Relaxed crystal structures

ThCuSnSb (P4/nmm), relaxed in r2SCAN:
{"group": "P4/nmm", "origin": 2, "cell": {"a": 4.316, "c": 10.364}, "sites": [["Th", "2c", 0.25, 0.25, 0.2536], ["Cu", "2a", 0.75, 0.25, 0], ["Sb", "2c", 0.25, 0.25, 0.8481], ["Sn", "2b", 0.75, 0.25, 0.5]]}

ThCu2 (P6/mmm), relaxed in r2SCAN:
{"group": "P6/mmm", "cell": {"a": 4.357, "c": 3.502}, "sites": [["Th", "1a", 0, 0, 0], ["Cu", "2d", "1/3", "2/3", 0.5]]}

ThCu2Sb2 (P-3m1), relaxed in r2SCAN:
{"group": "P-3m1", "cell": {"a": 4.418, "c": 6.969}, "sites": [["Th", "1a", 0, 0, 0], ["Cu", "2d", "1/3", "2/3", 0.6787], ["Sb", "2d", "1/3", "2/3", 0.2791]]}

SrThCu2Sn2 (P-3m1), relaxed in r2SCAN:
{"group": "P-3m1", "cell": {"a": 4.528, "c": 8.551}, "sites": [["Th", "1a", 0, 0, 0], ["Sr", "1b", 0, 0, 0.5], ["Cu", "2d", "1/3", "2/3", 0.7858], ["Sn", "2d", "1/3", "2/3", 0.2325]]}
